Relaxed point defects in PbBiFSe2 (P4/nmm)

Each is one defect in a periodic cell, named by the atoms that it adds and removes. Nearby atoms may have rearranged, and its site needn't be the most stable one. Unless it was free, the lattice is the bulk crystal's, which may come from another functional.

One F vacancy (Bi16F15Pb16Se32, charge +1), loosely relaxed in r2SCAN+rVV10:
79
Lattice="8.283 8.283 0 -8.283 8.283 0 0 0 14.4045" pbc="T T T"
F -1.036 1.036 0.041
F -1.035 5.175 0.004
F -1.031 9.316 0.04
F 3.107 9.318 0
F -1.036 13.459 0.002
Pb -3.124 5.19 1.463
Pb 1.051 5.161 1.461
Pb 1.077 9.318 1.512
Pb 5.131 9.314 1.516
Pb -3.12 13.436 1.459
Pb 1.047 13.478 1.461
Pb 0.864 1.041 1.633
Pb -2.936 9.312 1.625
Se -5.177 7.266 2.647
Se -5.179 11.37 2.649
Se -1.046 3.11 2.698
Se -1.032 7.242 2.699
Se 3.102 7.227 2.683
Se 7.238 7.247 2.697
Se -1.033 11.39 2.701
Se 3.105 11.409 2.681
Bi -1.016 3.102 5.345
Bi -5.157 7.247 5.269
Bi 3.125 7.25 5.315
Bi -1.01 7.255 5.344
Bi -5.156 11.391 5.271
Bi -1.011 11.387 5.344
Bi 3.126 11.39 5.315
Bi -1.016 15.535 5.342
Se 1.019 1.036 5.688
Se -3.122 5.183 5.711
Se 1.021 5.173 5.713
Se 5.159 5.172 5.714
Se -3.119 9.319 5.69
Se 1.02 9.321 5.716
Se 5.16 9.318 5.71
Se 1.021 13.464 5.71
Se -1.016 3.101 8.688
Se -5.159 7.245 8.704
Se -1.02 7.248 8.69
Se 3.123 7.25 8.687
Se -5.16 11.388 8.707
Se -1.021 11.385 8.69
Se 3.123 11.384 8.689
Se -1.014 15.537 8.688
Bi 1.02 1.033 9.127
Bi -3.13 5.171 9.056
Bi 1.025 5.176 9.055
Bi 5.155 5.18 9.057
Bi -3.126 9.317 9.126
Bi 1.02 9.318 9.085
Bi 5.159 9.318 9.084
Bi 1.023 13.458 9.053
Se -3.1 5.169 11.702
Se 1.031 5.183 11.703
Se 5.179 5.181 11.701
Se -7.223 9.318 11.75
Se 1.014 9.316 11.718
Se 5.199 9.319 11.717
Se 1.035 13.455 11.701
Se -3.132 9.316 11.756
Pb 3.093 3.278 12.773
Pb -5.183 7.071 12.775
Pb -1.023 3.09 12.94
Pb -1.062 7.262 12.938
Pb 3.104 7.289 12.882
Pb 3.1 11.342 12.88
Pb -1.062 11.376 12.935
Pb -1.016 15.545 12.941
F 1.069 3.072 14.396
F -5.174 5.175 14.368
F 3.105 5.18 14.368
F -7.23 7.263 14.393
F -3.13 7.281 14.399
F 1.042 7.255 14.398
F 5.166 7.256 14.395
F -3.123 11.368 14.399
F 1.041 11.382 14.395
F 5.168 11.382 14.396

One Se vacancy (Bi16F16Pb16Se31, charge +2), relaxed in r2SCAN+rVV10:
79
Lattice="8.283 8.283 0 -8.283 8.283 0 0 0 14.4045" pbc="T T T"
F -1.061 5.134 -0.001
F 1.038 7.232 0
F -1.042 9.315 0.008
F 3.115 9.313 0.003
Pb -7.247 9.316 1.391
Pb 1.036 5.199 1.509
Pb -3.092 9.314 1.503
Pb 1.039 9.319 1.483
Pb 5.168 9.315 1.496
Pb 1.035 13.444 1.501
Pb -3.105 5.174 1.561
Pb -3.105 13.454 1.564
Se -1.035 3.101 2.683
Se 3.1 3.099 2.687
Se -5.182 7.25 2.688
Se -1.034 7.244 2.683
Se 3.103 7.243 2.683
Se 7.248 7.249 2.686
Se -1.035 11.387 2.683
Se 3.103 11.388 2.68
Bi -1.093 3.166 5.296
Bi -5.101 7.191 5.302
Bi -0.999 7.256 5.321
Bi 3.099 7.256 5.32
Bi -5.1 11.438 5.301
Bi -1 11.375 5.32
Bi 3.099 11.373 5.317
Bi -1.092 15.464 5.299
Se 1.023 1.032 5.694
Se -3.114 5.173 5.737
Se 1.026 5.167 5.717
Se 5.17 5.174 5.739
Se -3.12 9.315 5.718
Se 1.03 9.316 5.738
Se 5.174 9.316 5.72
Se 1.027 13.463 5.72
Bi 1.003 1.036 8.469
Se -1.01 7.237 8.695
Se 3.128 7.238 8.693
Se -1.011 11.387 8.691
Se 3.128 11.388 8.693
Se -0.983 3.069 8.762
Se -5.164 7.26 8.776
Se -5.167 11.363 8.769
Se -0.986 15.555 8.76
Bi -3.142 5.187 9.045
Bi 5.148 5.165 9.047
Bi 1.024 5.188 9.114
Bi -3.096 9.313 9.117
Bi 1.015 9.313 9.08
Bi 5.136 9.313 9.113
Bi 1.021 13.44 9.112
Se -3.105 5.174 11.699
Se 1.037 5.172 11.74
Se -3.1 9.313 11.741
Se 1.035 9.314 11.723
Se 5.182 9.312 11.737
Se -3.104 13.454 11.7
Se 1.036 13.45 11.738
Pb -1.021 7.262 12.897
Pb 3.087 7.259 12.894
Pb -1.024 11.365 12.896
Pb 3.083 11.365 12.893
Pb -1.121 3.187 12.966
Pb 3.178 3.181 12.974
Pb -5.099 7.158 12.965
Pb -1.121 15.441 12.966
F 1.042 3.056 14.346
F -1.012 1.031 14.373
F -3.076 3.129 14.394
F 3.132 5.135 14.403
F -5.151 5.211 14.401
F -3.143 7.218 14.394
F 5.207 7.217 14.394
F -7.247 7.275 14.358
F -5.202 9.317 14.37
F -3.142 11.411 14.397
F 1.035 11.394 14.4
F -1.061 13.492 14.403

One Bi vacancy (Bi15F16Pb16Se32, charge -3), loosely relaxed in r2SCAN+rVV10:
79
Lattice="8.283 8.283 0 -8.283 8.283 0 0 0 14.4045" pbc="T T T"
F 1.031 3.131 0.045
F -1.025 5.225 0.033
F 3.095 5.225 0.034
F 1.034 7.247 0.001
F -3.067 7.26 0.022
F 5.136 7.258 0.023
F -5.161 9.32 0.05
F -1.041 9.32 0.014
F 3.111 9.32 0.016
F 7.228 9.32 0.049
F -3.069 11.381 0.023
F 1.034 11.394 0.002
F 5.137 11.383 0.022
F -1.026 13.415 0.036
F 3.096 13.413 0.034
F 1.032 15.509 0.045
Pb -3.107 5.175 1.439
Pb 5.175 5.178 1.44
Pb 1.036 9.318 1.447
Pb 1.032 1.038 1.536
Pb 1.033 5.172 1.487
Pb -3.111 9.319 1.487
Pb 5.183 9.317 1.489
Pb 1.033 13.466 1.49
Se -1.035 3.105 2.729
Se 3.097 3.105 2.723
Se -5.186 7.254 2.721
Se -1.035 7.255 2.715
Se 3.098 7.257 2.716
Se 7.25 7.254 2.729
Se -1.035 11.386 2.715
Se 3.098 11.382 2.717
Bi -0.995 3.094 5.39
Bi -5.18 7.267 5.383
Bi -1.026 7.251 5.352
Bi 3.13 7.251 5.354
Bi -5.18 11.378 5.385
Bi -1.025 11.394 5.353
Bi 3.13 11.395 5.355
Bi -0.995 15.551 5.39
Se -3.11 5.181 5.656
Se 1.033 5.188 5.689
Se 5.172 5.182 5.653
Se -3.115 9.321 5.687
Se 1.032 9.32 5.701
Se 5.181 9.321 5.692
Se 1.032 13.46 5.689
Se 1.035 1.039 5.821
Se -0.998 3.104 8.648
Se -1.003 15.535 8.649
Se 3.095 3.11 8.653
Se -5.191 7.251 8.652
Se -1.027 7.269 8.686
Se 3.135 7.272 8.688
Se -1.029 11.37 8.686
Se 3.133 11.369 8.684
Bi -3.107 5.176 9.02
Bi 5.177 5.179 9.021
Bi 1.028 5.048 9.07
Bi -3.268 9.324 9.069
Bi 1.034 9.322 9.115
Bi 5.321 9.321 9.078
Bi 1.031 13.593 9.073
Se -7.246 9.319 11.605
Se -3.104 5.178 11.694
Se 1.038 5.164 11.72
Se -3.133 9.323 11.718
Se 1.04 9.321 11.74
Se 5.206 9.317 11.721
Se -3.104 13.46 11.695
Se 1.038 13.477 11.723
Pb -0.911 2.978 12.793
Pb 2.971 2.976 12.794
Pb -5.311 7.382 12.796
Pb 7.373 7.378 12.796
Pb -1.085 7.204 12.898
Pb 3.149 7.203 12.901
Pb -1.086 11.437 12.901
Pb 3.148 11.436 12.903

One Bi vacancy (Bi15F16Pb16Se32, charge -2, atomic moments summing to 0.6 μB), loosely relaxed in r2SCAN+rVV10:
79
Lattice="8.283 8.283 0 -8.283 8.283 0 0 0 14.4045" pbc="T T T"
F -1.034 5.196 0.014
F 3.103 5.201 0.019
F 1.032 7.244 0.005
F -3.089 7.252 0.007
F 5.164 7.251 0.002
F -1.044 9.32 0.02
F 3.115 9.319 0.017
F -3.09 11.388 0.008
F 1.033 11.397 0.005
F 5.165 11.391 0.001
F -1.033 13.443 0.014
F 3.105 13.437 0.017
Pb 1.029 1.036 1.519
Pb -3.105 5.175 1.462
Pb 1.032 5.156 1.475
Pb 5.176 5.178 1.462
Pb -3.128 9.318 1.475
Pb 1.036 9.319 1.475
Pb 5.204 9.319 1.474
Pb 1.034 13.483 1.477
Se -1.031 3.101 2.729
Se 3.097 3.103 2.727
Se -5.185 7.255 2.723
Se -1.038 7.253 2.703
Se 3.104 7.252 2.7
Se 7.252 7.255 2.729
Se -1.037 11.388 2.704
Se 3.104 11.389 2.701
Bi 3.135 7.248 5.343
Bi -1.019 7.25 5.345
Bi -1.018 11.398 5.346
Bi 3.137 11.398 5.344
Bi -0.986 3.087 5.395
Bi -5.177 7.271 5.386
Bi -5.179 11.376 5.389
Bi -0.986 15.557 5.396
Se -3.115 5.181 5.689
Se 1.024 5.186 5.705
Se 5.167 5.181 5.689
Se -3.118 9.325 5.713
Se 1.025 9.324 5.703
Se 5.169 9.321 5.701
Se 1.027 13.46 5.707
Se 1.031 1.039 5.84
Se -1.023 3.121 8.723
Se 3.115 3.118 8.738
Se -5.17 7.243 8.731
Se -1.025 7.262 8.698
Se 3.14 7.263 8.689
Se -1.025 11.378 8.694
Se 3.141 11.376 8.692
Se -1.019 15.521 8.725
Bi -3.108 5.176 9.009
Bi 5.178 5.184 9.009
Bi 1.02 5.068 9.067
Bi -3.247 9.32 9.073
Bi 1.027 9.32 9.1
Bi 5.293 9.321 9.069
Bi 1.021 13.572 9.066
Se 1.036 1.036 11.547
Se -3.097 5.17 11.701
Se 1.036 5.179 11.722
Se 5.185 5.185 11.7
Se -3.12 9.318 11.726
Se 1.039 9.32 11.733
Se 5.188 9.319 11.722
Se 1.038 13.462 11.72
Pb -1.01 3.077 12.795
Pb 3.059 3.068 12.806
Pb -5.223 7.286 12.808
Pb 7.274 7.279 12.797
Pb -1.066 7.228 12.906
Pb 3.123 7.227 12.908
Pb -1.064 11.411 12.907
Pb 3.124 11.413 12.908
F -1.027 1.037 14.39
F 1.032 3.105 14.379
F -7.249 7.251 14.379
F -5.186 9.32 14.395

One Pb vacancy (Bi16F16Pb15Se32, charge -2), relaxed in r2SCAN+rVV10:
79
Lattice="8.283 8.283 0 -8.283 8.283 0 0 0 14.4045" pbc="T T T"
F -3.119 3.118 0.013
F -5.162 5.162 0.02
F -1.046 5.191 0.02
F 3.123 5.189 0.021
F -3.092 7.235 0.013
F 5.161 7.237 0.015
F -1.034 9.318 0.002
F 3.115 9.319 0.004
F -3.092 11.403 0.014
F -1.047 13.444 0.02
Pb 1.034 5.08 1.503
Pb -3.198 9.316 1.508
Pb 1.037 9.318 1.469
Pb 5.273 9.317 1.503
Pb 1.037 13.556 1.504
Pb -3.102 5.175 1.585
Pb -3.104 13.459 1.587
Se 3.078 3.077 2.648
Se -5.201 7.273 2.648
Se -1.011 3.081 2.654
Se -1.025 7.255 2.674
Se 3.094 7.254 2.676
Se 7.275 7.277 2.652
Se -1.028 11.381 2.675
Se 3.094 11.383 2.674
Bi -1.023 3.098 5.26
Bi -1.028 7.246 5.292
Bi 3.115 7.244 5.289
Bi -5.173 7.254 5.256
Bi -5.174 11.381 5.255
Bi -1.027 11.391 5.29
Bi 3.117 11.394 5.289
Bi -1.022 15.54 5.257
Se -3.111 5.177 5.709
Se 1.025 5.174 5.684
Se 5.171 5.178 5.709
Se -3.12 9.319 5.682
Se 1.028 9.319 5.705
Se 5.17 9.317 5.683
Se 1.023 13.46 5.683
Se 1.03 1.034 5.779
Se -1.022 3.102 8.711
Se -5.165 7.249 8.707
Se -1.019 7.247 8.685
Se 3.12 7.246 8.686
Se -5.166 11.383 8.706
Se -1.02 11.387 8.684
Se 3.118 11.388 8.685
Se -1.022 15.531 8.71
Bi 1.018 1.034 9.094
Bi -3.119 5.176 9.106
Bi 1.019 5.176 9.081
Bi 5.163 5.171 9.111
Bi -3.116 9.316 9.08
Bi 1.019 9.317 9.108
Bi 5.162 9.318 9.079
Bi 1.02 13.455 9.081
Se -3.104 5.176 11.727
Se 1.04 5.198 11.698
Se -7.242 9.315 11.743
Se -3.08 9.314 11.698
Se 1.039 9.316 11.727
Se 5.158 9.32 11.696
Se 1.044 13.437 11.698
Se -3.105 13.458 11.728
Pb -1.049 7.232 12.943
Pb 3.123 7.233 12.947
Pb -1.048 11.404 12.947
Pb 3.122 11.403 12.945
Pb -1.006 3.074 12.984
Pb -5.203 7.277 12.991
Pb 7.278 7.277 12.985
Pb -5.205 11.359 12.993
F 1.032 3.294 14.302
F -4.986 9.32 14.311
F 7.06 9.317 14.305
F 1.03 15.341 14.302
F 1.036 7.246 14.397
F 1.036 11.39 14.398

One Pb vacancy (Bi16F16Pb15Se32, charge -1, atomic moments summing to 0.7 μB), relaxed in r2SCAN+rVV10:
79
Lattice="8.283 8.283 0 -8.283 8.283 0 0 0 14.4045" pbc="T T T"
F -3.121 3.134 0.023
F -5.15 5.162 0.033
F -1.061 5.189 0.029
F 3.135 5.189 0.033
F -3.089 7.218 0.025
F 5.16 7.22 0.023
F -3.089 11.419 0.026
F -1.061 13.445 0.03
Pb 1.034 5.096 1.489
Pb -3.169 9.316 1.49
Pb 1.037 9.318 1.458
Pb 5.246 9.318 1.484
Pb 1.037 13.54 1.491
Pb -3.1 5.174 1.593
Pb -3.102 13.461 1.594
Se -5.189 7.276 2.649
Se -5.186 11.359 2.648
Se -1.013 3.064 2.65
Se -1.028 7.252 2.672
Se 3.098 7.252 2.671
Se 7.268 7.286 2.651
Se -1.027 11.386 2.671
Se 3.1 11.385 2.672
Bi -1.019 3.102 5.291
Bi -5.164 7.248 5.286
Bi -1.014 7.251 5.289
Bi 3.111 7.251 5.288
Bi -5.163 11.389 5.286
Bi -1.014 11.385 5.29
Bi 3.111 11.385 5.29
Bi -1.018 15.536 5.291
Se -3.122 5.178 5.717
Se 1.018 5.17 5.705
Se 5.16 5.174 5.717
Se -3.128 9.317 5.677
Se 1.023 9.317 5.697
Se 5.163 9.317 5.677
Se 1.019 13.467 5.701
Se 1.018 1.037 5.755
Se -1.015 3.103 8.691
Se -5.161 7.245 8.684
Se -1.018 7.247 8.664
Se 3.126 7.245 8.662
Se -5.16 11.386 8.683
Se -1.017 11.386 8.663
Se 3.125 11.389 8.663
Se -1.015 15.534 8.692
Bi 1.015 1.033 9.109
Bi -3.123 5.175 9.117
Bi 1.018 5.181 9.084
Bi 5.16 5.174 9.119
Bi -3.12 9.317 9.076
Bi 1.017 9.316 9.108
Bi 5.153 9.317 9.079
Bi 1.017 13.451 9.084
Se -3.107 5.178 11.732
Se 1.039 5.194 11.702
Se -7.239 9.315 11.747
Se -3.085 9.317 11.693
Se 1.036 9.317 11.726
Se 5.151 9.32 11.694
Se 1.043 13.437 11.702
Se -3.106 13.456 11.734
Pb -1.05 7.231 12.937
Pb 3.122 7.23 12.941
Pb -1.048 11.406 12.941
Pb 3.122 11.408 12.941
Pb -1.009 3.074 12.986
Pb -5.202 7.278 12.996
Pb 7.274 7.278 12.987
Pb -5.203 11.358 12.996
F 1.033 3.302 14.308
F -4.975 9.319 14.314
F 7.048 9.318 14.305
F 1.032 15.333 14.309
F 1.034 7.244 14.395
F -1.031 9.318 14.397
F 3.109 9.319 14.399
F 1.035 11.393 14.395

One interstitial F atom (Bi16F17Pb16Se32, charge +1), loosely relaxed in r2SCAN+rVV10:
81
Lattice="8.283 8.283 0 -8.283 8.283 0 0 0 14.4045" pbc="T T T"
F 1.043 3.082 0.035
F -5.171 5.187 0.042
F 3.11 5.166 0.043
F 5.071 7.242 0.049
F -7.243 7.273 0.038
F -5.222 9.331 0.044
F 3.027 9.32 0.002
F 1.124 7.187 0.118
F -0.943 9.322 0.09
F 7.203 9.321 0.067
F 5.073 11.397 0.051
F 1.12 11.452 0.119
F -1.058 5.01 0.159
F -1.058 13.626 0.156
Pb 1.02 1.036 1.527
Pb -3.071 9.32 1.496
Pb 5.12 9.319 1.54
Pb -3.165 5.145 1.619
Pb 1.066 5.08 1.616
Pb 5.119 5.208 1.613
Pb 1.047 9.319 1.559
Pb 1.064 13.561 1.614
Se -1.088 3.086 2.745
Se -1.048 7.222 2.654
Se 3.089 7.233 2.744
Se -5.17 7.295 2.747
Se 7.192 7.269 2.747
Se -1.047 11.418 2.652
Se 3.09 11.403 2.746
Se -5.173 11.348 2.754
Bi -1.05 7.223 5.279
Bi -1.05 11.423 5.28
Bi -1.047 3.097 5.376
Bi 3.084 3.11 5.384
Bi 3.115 7.241 5.366
Bi -5.2 7.251 5.38
Bi 7.236 7.262 5.38
Bi 3.114 11.403 5.367
Se 0.935 9.321 5.624
Se -3.203 5.183 5.739
Se 0.941 5.175 5.719
Se 5.077 5.176 5.749
Se 0.94 13.467 5.717
Se 0.935 1.04 5.778
Se 5.071 9.324 5.785
Se -3.207 9.323 5.851
Se -1.167 7.219 8.483
Se -1.172 11.418 8.491
Se -1.143 3.107 8.752
Se 3 3.115 8.777
Se -5.282 7.245 8.767
Se 2.969 7.27 8.77
Se 7.139 7.253 8.753
Bi 1.001 9.319 8.773
Se 2.974 11.37 8.77
Bi -2.988 9.318 9.031
Bi 1.029 1.034 9.145
Bi 1.042 5.145 9.132
Bi -3.105 5.179 9.124
Bi 5.177 5.187 9.122
Bi 1.041 13.502 9.132
Bi 5.175 9.318 9.17
Se 0.614 9.318 11.514
F -4.21 9.307 11.599
Se -1.84 9.317 11.554
Se 0.901 1.038 11.776
Se 1.014 5.118 11.76
Se -3.103 5.235 11.758
Se 5.085 9.321 11.788
Se -3.103 13.41 11.759
Se 1.015 13.524 11.761
Pb 7.204 7.288 12.948
Pb -5.193 7.356 12.9
Pb -5.2 11.283 12.902
Pb -1.08 3.065 12.951
Pb 3.098 7.151 13.013
Pb 3.098 11.491 13.017
Pb -0.988 7.014 13.21
Pb -0.989 11.621 13.204
F -3.148 7.321 14.39
F -3.144 11.323 14.391

One interstitial F atom (Bi16F17Pb16Se32, charge -1), loosely relaxed in r2SCAN+rVV10:
81
Lattice="8.283 8.283 0 -8.283 8.283 0 0 0 14.4045" pbc="T T T"
F -0.97 1.038 0.041
F 3.14 9.321 0.008
Pb -2.99 5.104 1.478
Pb 1.102 5.199 1.472
Pb -3.021 9.319 1.469
Pb 1.107 9.32 1.483
Pb 5.298 9.322 1.507
Pb 1.1 13.438 1.468
Pb -2.99 13.538 1.482
Pb -7.076 9.32 1.566
Se 3.287 3.311 2.492
Se -5.008 7.046 2.489
Se -0.997 7.231 2.67
Se 3.155 7.268 2.673
Se -0.994 11.408 2.67
Se 3.156 11.375 2.674
Se -0.903 3.054 2.764
Se -0.901 15.588 2.761
F -6.109 9.318 3.951
Bi -5.267 7.381 5.084
Bi -5.266 11.257 5.086
Bi -1.055 7.231 5.303
Bi 3.1 7.198 5.306
Bi -1.054 11.408 5.303
Bi 3.098 11.442 5.304
Bi -1.098 3.1 5.419
Bi 7.185 7.256 5.421
Se 4.953 5.055 5.719
Se 0.877 5.17 5.725
Se -3.329 5.287 5.723
Se -3.258 9.314 5.656
Se 0.915 9.321 5.693
Se 4.986 9.321 5.734
Se 0.883 13.469 5.722
Se 0.583 1.04 6.263
Se 2.976 3.072 8.663
Se 3.024 7.248 8.693
Se -5.306 7.279 8.667
Se -1.124 7.255 8.693
Se -1.125 11.377 8.7
Se 3.024 11.391 8.692
Se -1.157 3.156 8.798
Se 7.119 7.207 8.797
Bi -3.117 5.198 9.094
Bi 1.052 5.166 9.082
Bi -3.111 9.318 9.072
Bi 1.042 9.318 9.068
Bi 5.19 9.321 9.089
Bi -3.115 13.437 9.093
Bi 1.047 13.471 9.083
Bi 1.029 1.035 9.218
Se -3.072 5.179 11.727
Se 1.089 5.176 11.71
Se -3.086 9.319 11.699
Se 1.072 9.317 11.693
Se 5.226 9.319 11.717
Se -3.074 13.46 11.726
Se 1.089 13.461 11.711
Se -7.168 9.32 11.865
Pb -0.948 3.086 12.915
Pb -5.107 7.228 12.943
Pb -0.987 7.246 12.88
Pb 3.16 7.27 12.899
Pb -5.107 11.412 12.946
Pb -0.988 11.393 12.881
Pb 3.159 11.369 12.894
Pb -0.949 15.553 12.917
F 1.079 3.151 14.402
F -5.111 5.112 14.375
F -0.939 5.172 14.363
F 3.175 5.243 14.38
F -3.008 7.23 14.374
F 1.074 7.276 14.373
F 5.238 7.321 14.372
F -5.038 9.318 14.393
F -0.999 9.319 14.378
F 5.239 11.317 14.371
F -3.009 11.409 14.375
F 1.073 11.363 14.37
F -0.941 13.467 14.363
F 1.075 15.489 14.403

One interstitial Se atom (Bi16F16Pb16Se33, charge -2), loosely relaxed in r2SCAN+rVV10:
81
Lattice="8.283 8.283 0 -8.283 8.283 0 0 0 14.4045" pbc="T T T"
F 0.994 3.152 0
F -1.036 5.178 0.003
F -5.171 9.313 0.011
F -0.944 9.321 0.046
F 3.108 9.319 0.002
F -1.034 13.458 0.002
F 0.999 15.486 -0.001
F 7.152 9.317 0.051
Pb -3.125 5.186 1.47
Pb 1.044 5.171 1.467
Pb 5.162 5.168 1.469
Pb -7.237 9.314 1.504
Pb -3.111 9.317 1.528
Pb 1.046 9.323 1.514
Pb 5.167 9.318 1.517
Pb 1.046 13.469 1.471
Se 3.107 3.112 2.545
Se -1.105 3.194 2.638
Se -5.174 7.245 2.56
Se -0.97 7.167 2.625
Se -0.971 11.477 2.636
Se -1.105 15.443 2.641
Se 3.102 7.223 2.709
Se 3.102 11.422 2.711
Se 0.891 1.036 4.683
Se -2.949 9.318 4.728
Bi 3.098 3.112 5.217
Bi -5.182 7.276 5.237
Bi -1.027 3.105 5.267
Bi 3.109 7.238 5.338
Bi -1.03 7.264 5.255
Bi 7.259 7.263 5.268
Bi -1.029 11.385 5.266
Bi 3.111 11.416 5.339
Se 1.044 5.139 5.74
Se -3.118 5.219 5.735
Se 1.04 9.321 5.681
Se 5.166 9.32 5.681
Se -3.119 13.424 5.733
Se 1.047 13.506 5.739
Se -5.188 9.347 7.183
Se -1.07 7.25 8.639
Se -0.995 3.093 8.655
Se 3.108 7.258 8.722
Se -1.074 11.376 8.65
Se 3.109 11.371 8.724
Se -0.998 15.535 8.657
Bi -3.107 5.163 9.127
Bi 1.042 5.175 9.138
Bi 5.167 5.177 9.127
Bi 1.003 9.309 9.06
Bi 5.201 9.311 9.064
Bi 1.037 13.448 9.127
Bi -7.203 9.311 9.21
Bi -3.144 9.306 9.177
Se 3.096 3.218 9.727
Se -5.183 7.128 9.691
Se 1.01 9.317 11.688
Se 5.211 9.316 11.693
Se -3.021 5.116 11.755
Se 0.95 5.246 11.764
Se 0.951 13.393 11.754
Se -3.022 13.524 11.752
Se 1.021 1.036 11.888
Se -3.101 9.319 11.854
Pb -1.033 3.091 12.946
Pb -5.176 7.258 12.893
Pb -1.047 7.268 12.944
Pb 3.105 7.255 12.887
Pb 7.253 7.263 12.943
Pb -5.177 11.379 12.904
Pb -1.048 11.375 12.941
Pb 3.103 11.385 12.885
F 3.111 5.272 14.366
F -3.077 7.209 14.401
F 1.071 7.284 14.397
F 5.14 7.282 14.399
F -3.068 11.43 14.401
F 1.069 11.358 14.396
F 5.137 11.354 14.4
F 3.11 13.37 14.365

One interstitial Bi atom (Bi17F16Pb16Se32, charge +5), loosely relaxed in r2SCAN+rVV10:
81
Lattice="8.283 8.283 0 -8.283 8.283 0 0 0 14.4045" pbc="T T T"
F -3.095 3.104 0.039
F -5.169 5.197 0.045
F -1.005 5.233 0.026
F 0.983 7.224 0.015
F 5.238 7.21 0.032
F -3.047 7.283 0.027
F -1.057 9.25 0.043
F 3.116 9.295 0.045
F 7.275 9.259 0.024
F 1.023 11.389 0.035
F -1.063 13.524 0.047
F 0.983 15.552 0.012
F 0.92 3.099 0.088
F 3.107 5.322 0.113
F -5.171 9.183 0.109
F -2.941 11.375 0.124
Pb 1.074 9.356 1.547
Pb 1.074 13.418 1.548
Pb -3.151 5.133 1.558
Pb 5.132 9.358 1.556
Pb 0.866 5.349 1.701
Pb 5.357 5.36 1.716
Pb -7.415 9.146 1.69
Pb -2.93 9.137 1.707
Se 3.035 3.102 2.584
Se -1.056 3.104 2.707
Se -5.178 7.224 2.72
Se 3.106 7.269 2.727
Se -1.011 11.389 2.721
Se 3.112 11.39 2.716
Se -1.026 7.248 2.826
Se -1.024 15.534 2.826
Bi -1.064 3.104 5.337
Bi -5.14 7.185 5.35
Bi -5.053 11.39 5.295
Bi -0.909 11.388 5.348
Bi 3.144 7.307 5.357
Bi 3.172 11.391 5.36
Bi -0.962 7.24 5.477
Bi -0.963 15.541 5.477
Se 0.995 1.048 5.675
Se 5.124 5.148 5.692
Se 0.997 5.157 5.676
Se -3.164 9.336 5.687
Se -3.149 5.173 5.77
Se 1.007 9.31 5.791
Se 5.129 9.323 5.776
Se 1.003 13.465 5.786
Se 3.05 3.105 8.413
Se -1.096 3.1 8.683
Se 3.066 7.22 8.709
Se -5.213 7.269 8.705
Se -1.05 11.387 8.698
Se 3.08 11.387 8.714
Bi 0.935 0.974 8.838
Bi 0.933 5.23 8.843
Se 7.215 7.238 8.806
Se -1.066 7.25 8.804
Bi -3.03 9.262 8.862
Bi -3.03 13.508 8.873
Bi -3.154 5.162 9.137
Bi 1.066 9.32 9.14
Bi 5.128 9.327 9.139
Bi 1.067 13.452 9.139
Pb 3.074 3.098 11.145
Se 1.144 5.073 11.578
Se -7.14 9.414 11.575
Se -3.222 9.458 11.584
Se -3.226 13.314 11.592
Se -3.11 5.169 11.766
Se 1.037 9.32 11.771
Se 5.176 9.324 11.767
Se 1.039 13.456 11.771
Pb -0.956 11.385 12.945
Pb 3.11 11.389 12.915
Pb -1.106 3.104 12.962
Pb -5.176 7.169 12.952
Pb 3.106 7.324 12.952
Pb -1.036 7.242 13.058
Pb 7.244 7.245 13.058
Bi -5.147 11.395 14.261

One interstitial Bi atom (Bi17F16Pb16Se32, charge +3), loosely relaxed in r2SCAN+rVV10:
81
Lattice="8.283 8.283 0 -8.283 8.283 0 0 0 14.4045" pbc="T T T"
F -5.181 5.182 0.023
F -1.029 5.207 0.039
F 0.997 7.245 0.031
F -3.074 7.27 0.049
F 3.104 9.31 0.025
F 7.25 9.287 0.036
F 1.021 11.389 0.016
F 5.169 11.388 0.012
F 1 15.533 0.026
F 0.918 3.095 0.069
F 3.098 5.343 0.111
F 5.211 7.223 0.056
F -5.178 9.175 0.097
F -1.046 9.27 0.058
F -2.914 11.371 0.13
F -1.053 13.503 0.063
Pb -3.154 5.136 1.518
Pb 1.061 9.354 1.518
Pb 5.13 9.359 1.519
Pb 1.061 13.424 1.518
Pb 0.848 0.865 1.674
Pb 0.845 5.352 1.689
Pb 5.363 5.382 1.726
Pb -2.924 9.118 1.711
Se 3 3.102 2.644
Se -1.07 3.107 2.705
Se -5.182 7.217 2.716
Se 3.101 7.279 2.722
Se -1.013 11.39 2.735
Se 3.112 11.389 2.711
Se -1.027 7.24 2.81
Se 7.256 7.258 2.809
Bi -1.013 3.106 5.329
Bi -5.123 7.209 5.338
Bi 3.161 7.287 5.346
Bi -5.023 11.39 5.404
Bi -0.919 11.39 5.358
Bi 3.186 11.39 5.351
Bi -0.936 7.228 5.484
Bi -0.937 15.551 5.485
Se 1 1.045 5.621
Se 1 5.164 5.622
Se -3.149 5.17 5.743
Se 5.133 5.168 5.662
Se -3.149 9.325 5.659
Se 5.134 9.325 5.748
Se 1.013 9.314 5.768
Se 1.012 13.463 5.763
Se 3.081 3.102 8.452
Se -1.049 3.102 8.688
Se -5.191 7.245 8.706
Se -1.048 7.243 8.682
Se 3.092 7.242 8.709
Se 7.231 7.241 8.689
Se -1.048 11.386 8.708
Se 3.089 11.385 8.715
Bi 0.936 0.957 8.967
Bi 0.941 5.241 8.977
Bi 5.238 5.245 8.993
Bi -3.042 9.238 8.98
Bi -3.145 5.159 9.115
Bi 1.038 9.325 9.121
Bi 5.138 9.327 9.116
Bi 1.037 13.444 9.12
Pb 3.083 3.086 11.257
Se 1 1.011 11.629
Se 1.008 5.189 11.638
Se 5.179 5.18 11.649
Se -3.102 9.304 11.638
Se 5.166 9.319 11.75
Se -3.118 5.171 11.751
Se 1.034 9.319 11.753
Se 1.032 13.455 11.753
Pb -1.095 3.103 12.911
Pb -5.196 7.191 12.915
Pb 3.088 7.302 12.915
Pb -0.979 11.384 12.911
Pb 3.105 11.389 12.884
Pb -1.046 7.246 12.998
Pb 7.229 7.238 12.999
Bi -5.131 11.402 14.346
